Relaxed crystal structures

TlCu3Se2 (C2/m), relaxed in r2SCANh:
{"group": "C2/m", "cell": {"a": 15.005, "b": 3.939, "c": 8.591, "beta": 110.68}, "sites": [["Tl", "4i", 0.1382, 0, 0.0509], ["Cu", "4i", 0.0579, 0, 0.409], ["Cu", "4i", 0.3121, 0, 0.548], ["Cu", "4i", 0.4176, 0, 0.3743], ["Se", "4i", 0.1924, 0, 0.674], ["Se", "4i", 0.4745, 0, 0.772]]}

Tl2Cu2Hf3Se8 (C2/m), relaxed in r2SCAN:
{"group": "C2/m", "cell": {"a": 14.832, "b": 3.821, "c": 14.443, "beta": 114.26}, "sites": [["Tl", "4i", 0.1642, 0, 0.7974], ["Cu", "4i", 0.4542, 0, 0.8028], ["Hf", "2a", 0, 0, 0], ["Hf", "4i", 0.158, 0, 0.3787], ["Se", "4i", 0.146, 0, 0.1892], ["Se", "4i", 0.2018, 0, 0.5794], ["Se", "4i", 0.3958, 0, 0.0436], ["Se", "4i", 0.4762, 0, 0.6469]]}

NaCuHfSe3 (Pnma), relaxed in r2SCAN:
{"group": "Pnma", "cell": {"a": 13.584, "b": 3.828, "c": 10.272}, "sites": [["Na", "4c", 0.2273, 0.25, 0.0441], ["Cu", "4c", 0.4928, 0.25, 0.5897], ["Hf", "4c", 0.0097, 0.25, 0.3222], ["Se", "4c", 0.1025, 0.25, 0.5636], ["Se", "4c", 0.3641, 0.25, 0.7529], ["Se", "4c", 0.3951, 0.25, 0.3803]]}

LiCuHfSe3 (Pnma), relaxed in r2SCAN:
{"group": "Pnma", "cell": {"a": 12.817, "b": 3.771, "c": 10.255}, "sites": [["Li", "4c", 0.2201, 0.25, 0.0434], ["Cu", "4c", 0.4945, 0.25, 0.5878], ["Hf", "4c", 0.0054, 0.25, 0.3209], ["Se", "4c", 0.1121, 0.25, 0.5594], ["Se", "4c", 0.3601, 0.25, 0.751], ["Se", "4c", 0.3839, 0.25, 0.3833]]}

Cu3SbSe3 (Pnma), relaxed in r2SCAN:
{"group": "Pnma", "cell": {"a": 8.017, "b": 10.604, "c": 6.829}, "sites": [["Cu", "4c", 0.209, 0.25, 0.0532], ["Cu", "8d", 0.1034, 0.0508, 0.2269], ["Sb", "4c", 0.2472, 0.25, 0.6165], ["Se", "4c", 0.0089, 0.25, 0.3555], ["Se", "8d", 0.1576, 0.0598, 0.8449]]}
